Relaxed structures: P4/mmm TiAlN2(110) [rock salt (100)] on I4/mcm W2B(211)

4 cells of TiAlN2(110) on 2 of W2B(211), with [1-10] along [11-3]; the film is strained by −1.4% and −3.2% in the plane and +1.6% along its normal. The learned potential PET-MAD placed the film on the substrate, for up to three pairs of terminations. DFT then relaxed up to 6 Å on each side of the interface, with the rest of the substrate held and the rest of the film rigid, and the same atoms of each slab alone.

The interface (24 Al, 24 B, 48 N, 24 Ti and 48 W atoms), relaxed in r2SCAN+rVV10:
168
Lattice="3.6976 7.2473 0 -5.4687 7.2473 0 0 0 38.4" pbc="T T F"
B 0.942 3.391 6.919
B 0.056 10.638 6.919
W -1.242 6.94 7.143
W 3.341 6.94 7.143
B -0.114 2.01 7.338
W -1.359 3.904 7.256
B -0.999 9.258 7.338
W -2.245 11.151 7.256
W -3.366 8.649 7.392
W 1.217 8.649 7.392
W -3.578 5.61 7.598
W 1.005 5.61 7.598
B -2.519 7.131 9.05
B 2.064 7.131 9.05
W 0.876 3.412 9.213
W -0.01 10.659 9.213
W -4.766 7.669 9.422
W -0.183 7.668 9.422
W -1.306 5.152 9.48
W -2.192 12.4 9.48
W -1.438 2.178 9.771
W -2.324 9.425 9.771
B -3.567 5.696 9.952
B 1.016 5.696 9.952
B -0.362 3.785 11.196
B -1.248 11.033 11.196
W -2.463 7.218 11.338
W 2.12 7.218 11.338
W 0.79 1.816 11.707
W -2.604 4.214 11.66
W 1.979 4.214 11.66
W -0.096 9.064 11.707
W -0.188 6.051 12.058
W -1.073 13.299 12.058
B -1.502 2.155 12.233
B -2.387 9.402 12.233
B -3.62 7.693 13.332
B 0.963 7.693 13.332
W -0.351 3.796 13.508
W -1.236 11.043 13.508
W -0.436 0.799 13.864
W -2.537 5.64 13.896
W 2.026 5.641 13.926
W -1.321 8.04 13.852
W -3.539 9.878 14.251
W 1.062 9.861 14.264
B -0.207 6.041 14.399
B -1.118 13.276 14.39
B -1.534 4.189 15.623
B -2.441 11.447 15.632
W -3.703 7.652 15.707
W 0.884 7.655 15.781
W -0.112 11.921 16.03
W 0.771 4.669 16.114
W -1.258 9.453 16.095
W -0.387 2.189 16.203
W -1.405 6.443 16.364
W 3.169 6.482 16.383
B 1.084 9.943 16.579
B -3.526 9.956 16.568
B -0.374 7.903 17.929
W -1.518 4.193 17.983
B -4.992 7.93 17.989
W -2.49 11.542 17.983
W -2.621 8.428 18.114
W -3.767 5.971 18.251
W 0.809 5.959 18.398
W 1.929 8.535 18.384
W -0.259 10.18 18.431
B -1.459 6.472 18.561
B 3.164 6.535 18.646
W 0.832 2.901 18.69
Ti -5.111 7.914 20.507
Al -0.849 12.285 20.528
Al -2.287 9.029 20.642
Al -0.819 3.553 20.715
Ti -1.716 6.281 20.748
N 0.955 2.68 20.851
Al 1.159 7.15 20.926
Ti 1.972 4.426 21.061
N 2.109 8.885 21.093
Ti 0.335 9.796 21.146
N -2.525 4.433 21.172
N 0.213 5.407 21.151
N 3.056 6.211 21.184
N -3.322 7.378 21.212
N -0.621 8.027 21.175
N -1.633 10.718 21.272
Al 0.189 5.371 23.106
Al -3.428 7.195 23.083
Al 2.156 8.933 23.095
N 0.224 0.813 23.238
Ti 1.126 2.625 23.179
Ti -2.538 4.462 23.207
N 2.032 4.455 23.186
Ti 3.025 6.229 23.171
N -1.611 6.265 23.235
Ti -0.692 8.073 23.228
N 0.271 9.868 23.225
Al -1.588 10.773 23.182
N -0.694 3.53 23.327
N 1.174 7.161 23.315
N -2.502 8.989 23.399
N -0.646 12.593 23.39
Ti 0.222 0.821 25.306
Al -0.693 3.537 25.305
Ti 2.055 4.439 25.261
Ti -1.597 6.258 25.309
Al 1.173 7.157 25.299
Al -2.504 8.971 25.335
Ti 0.264 9.874 25.288
Al -0.649 12.606 25.332
N 1.128 2.634 25.351
N -2.508 4.443 25.383
N 0.232 5.35 25.382
N 2.987 6.262 25.382
N -3.422 7.166 25.421
N -0.658 8.057 25.381
N 2.09 8.969 25.392
N -1.577 10.787 25.381
N 0.216 0.821 27.438
N 2.065 4.445 27.438
Al 0.237 5.35 27.444
N -1.594 6.257 27.438
Al -3.422 7.162 27.444
Al 2.086 8.974 27.444
N 0.255 9.88 27.438
Al -1.573 10.786 27.444
Ti 1.142 2.632 27.467
N -0.689 3.538 27.454
Ti -2.517 4.444 27.467
Ti 2.99 6.256 27.467
N 1.16 7.161 27.454
Ti -0.668 8.068 27.467
N -2.499 8.973 27.454
N -0.65 12.597 27.454
Ti 0.216 0.82 29.507
Al -0.689 3.538 29.532
Ti 2.065 4.444 29.507
N 0.233 5.349 29.514
Ti -1.594 6.256 29.507
N -3.425 7.161 29.514
Al 1.16 7.162 29.532
Al -2.499 8.973 29.532
N 2.082 8.973 29.514
Ti 0.255 9.879 29.507
N -1.577 10.785 29.514
Al -0.65 12.597 29.532
N 1.138 2.632 29.553
N -2.521 4.444 29.553
N 2.987 6.256 29.553
N -0.672 8.068 29.553
Ti 1.137 2.633 31.54
Ti -2.522 4.445 31.54
Al 0.234 5.351 31.545
Ti 2.986 6.257 31.54
Al -3.425 7.163 31.545
Ti -0.673 8.068 31.54
Al 2.082 8.975 31.545
Al -1.576 10.787 31.545
N -0.693 3.538 31.564
N 1.156 7.161 31.564
N -2.503 8.973 31.564
N -0.654 12.597 31.564
N 0.212 0.821 31.778
N 2.061 4.445 31.778
N -1.598 6.257 31.778
N 0.251 9.88 31.778

The strained slab of P4/mmm TiAlN2(110) [rock salt (100)] alone (24 Al, 48 N and 24 Ti atoms), relaxed in r2SCAN+rVV10:
96
Lattice="3.6976 7.2473 0 -5.4687 7.2473 0 0 0 24" pbc="T T F"
N -2.105 4.446 6.624
N -0.256 8.07 6.624
N -3.915 9.882 6.624
N -2.066 13.505 6.624
N -1.2 1.728 6.816
Al -0.275 3.54 6.835
Al -3.934 5.352 6.835
N 0.649 5.352 6.816
Ti -1.181 6.258 6.841
N -3.01 7.164 6.816
Al 1.573 7.164 6.835
Ti -4.839 8.07 6.841
Al -2.086 8.976 6.835
Ti 0.668 9.881 6.841
N -1.161 10.787 6.816
Ti -2.99 11.693 6.841
Ti -2.105 4.446 8.849
N -1.18 6.258 8.839
N -4.839 8.07 8.839
Ti -0.256 8.069 8.849
Ti -3.915 9.881 8.849
N 0.668 9.881 8.839
N -2.99 11.693 8.839
Ti -2.066 13.505 8.849
Al -1.2 1.728 8.853
N -0.275 3.54 8.868
N -3.934 5.352 8.868
Al 0.649 5.352 8.853
Al -3.01 7.164 8.853
N 1.573 7.164 8.868
N -2.085 8.975 8.868
Al -1.161 10.787 8.853
N -1.2 1.728 10.942
Al -0.275 3.54 10.949
Al -3.934 5.352 10.949
N 0.649 5.352 10.942
Ti -1.18 6.258 10.906
N -3.009 7.164 10.942
Al 1.574 7.164 10.949
Ti -4.839 8.07 10.906
Al -2.085 8.976 10.949
Ti 0.669 9.881 10.906
N -1.161 10.787 10.942
Ti -2.99 11.693 10.906
N -2.104 4.446 10.957
N -0.256 8.07 10.957
N -3.914 9.881 10.957
N -2.066 13.505 10.957
Al -1.198 1.728 13.032
N -0.276 3.539 13.042
N -3.934 5.351 13.042
Al 0.651 5.352 13.032
N -1.18 6.258 13.026
Al -3.008 7.164 13.032
N 1.573 7.163 13.042
N -4.839 8.07 13.026
N -2.086 8.975 13.042
N 0.669 9.882 13.026
Al -1.159 10.787 13.032
N -2.99 11.694 13.026
Ti -2.104 4.446 13.054
Ti -0.255 8.069 13.054
Ti -3.913 9.881 13.054
Ti -2.065 13.505 13.054
N -1.202 1.727 15.101
Al -0.276 3.54 15.119
N -2.107 4.446 15.141
Al -3.934 5.352 15.119
N 0.647 5.351 15.101
Ti -1.18 6.257 15.095
N -3.012 7.163 15.101
Al 1.573 7.163 15.119
Ti -4.839 8.069 15.095
N -0.258 8.069 15.141
Al -2.086 8.975 15.119
N -3.917 9.881 15.141
Ti 0.668 9.881 15.095
N -1.163 10.786 15.101
Ti -2.99 11.693 15.095
N -2.068 13.505 15.141
Al -1.202 1.729 17.133
Ti -2.108 4.446 17.127
Al 0.647 5.353 17.133
Al -3.012 7.165 17.133
Ti -0.259 8.07 17.127
Ti -3.918 9.882 17.127
Al -1.163 10.789 17.133
Ti -2.069 13.506 17.127
N -0.279 3.539 17.151
N -3.938 5.351 17.151
N 1.569 7.163 17.151
N -2.089 8.975 17.151
N -1.184 6.258 17.366
N -4.843 8.07 17.366
N 0.665 9.882 17.366
N -2.994 11.694 17.366
